Relaxed point defects in GaAlAs2 (P-4m2)

Each is one defect in a periodic cell, named by the atoms that it adds and removes. Nearby atoms may have rearranged, and its site needn't be the most stable one. Unless it was free, the lattice is the bulk crystal's, which may come from another functional.

Be in place of one Al atom (Al23As48BeGa24, charge -1), relaxed in r2SCAN:
96
Lattice="8.0266 0 -11.3353 4.0133 12.0398 -5.6676 8.0266 4.0133 11.3353" pbc="T T T"
Al 10.035 10.037 -14.168
As 10.032 8.028 -12.755
As 10.04 12.045 -12.756
As 14.043 12.163 -12.849
Ga 12.089 12.054 -11.377
Ga 8.038 0.056 -11.288
Ga 8.038 3.963 -11.291
Ga 8.027 8.021 -11.327
Ga 12.043 8.026 -11.33
Ga 8.035 12.04 -11.338
As 8.033 6.015 -9.911
As 12.039 6.019 -9.912
As 8.026 10.037 -9.908
As 12.042 10.052 -9.925
As 16.055 14.052 -9.923
As 8.151 2.013 -9.814
Al 6.074 2.004 -8.522
Be 10.035 2.002 -8.499
Al 6.026 6.012 -8.5
Al 10.037 5.965 -8.48
Al 6.02 10.04 -8.49
Al 10.038 10.03 -8.5
Al 14.043 10.031 -8.51
As 10.032 3.887 -7.185
As 6.028 4.006 -7.087
As 6.018 8.025 -7.087
As 10.029 8.009 -7.095
As 14.045 8.025 -7.092
As 6.022 12.043 -7.072
As 10.017 12.04 -7.08
As 14.042 12.039 -7.09
Ga 4.021 4.016 -5.673
Ga 8.078 4.002 -5.71
Ga 11.987 4.003 -5.715
Ga 4.011 8.038 -5.661
Ga 8.027 8.034 -5.66
Ga 12.031 8.019 -5.671
Ga 12.031 12.04 -5.671
Ga 16.048 12.038 -5.669
Ga 8.02 12.091 -5.621
As 8.029 2.011 -4.253
As 8.03 6.01 -4.258
As 12.033 6.008 -4.259
As 4.012 2.011 -4.243
As 4.013 6.025 -4.244
As 4.017 10.047 -4.241
As 8.022 10.044 -4.242
As 12.043 10.03 -4.243
As 16.056 10.036 -4.239
As 12.023 14.047 -4.245
As 16.047 14.05 -4.244
Al 2.008 2.005 -2.821
Al 6.029 2.005 -2.835
Al 10.035 2.005 -2.846
Al 2.011 6.01 -2.822
Al 6.025 6.016 -2.835
Al 10.031 6.016 -2.841
Al 14.036 6.011 -2.837
Al 10.029 10.035 -2.835
Al 14.048 10.021 -2.823
Al 6.021 10.082 -2.81
Al 14.034 14.043 -2.835
As 2.01 4.01 -1.404
As 6.005 4.01 -1.411
As 10.03 4.011 -1.421
As 14.061 4.017 -1.406
As 6.018 8.038 -1.429
As 10.035 8.024 -1.423
As 14.058 8.013 -1.409
As 10.022 12.045 -1.423
As 14.044 12.038 -1.416
Ga 4.008 3.965 0.048
Ga 8.018 4.011 -0.004
Ga 12.042 4.017 -0.005
Ga 8.021 8.028 -0.006
Ga 12.043 8.021 -0.001
Ga 12.025 12.04 -0.004
Ga 7.973 12.054 -0.045
As 8.032 6.024 1.421
As 12.059 6.021 1.428
As 8.017 10.048 1.405
As 12.04 10.036 1.423
As 12.042 14.05 1.425
As 3.893 2.012 1.52
Al 5.97 2.003 2.809
Al 6.018 6.011 2.832
Al 10.044 6.017 2.832
Al 10.023 10.037 2.822
Al 10.028 14.054 2.833
As 6.01 4.005 4.243
As 10.031 8.03 4.243
As 10.032 12.042 4.245
As 10.032 4.012 4.251
Ga 8.014 4.015 5.661
Ga 8.023 8.026 5.668
As 8.027 6.022 7.093
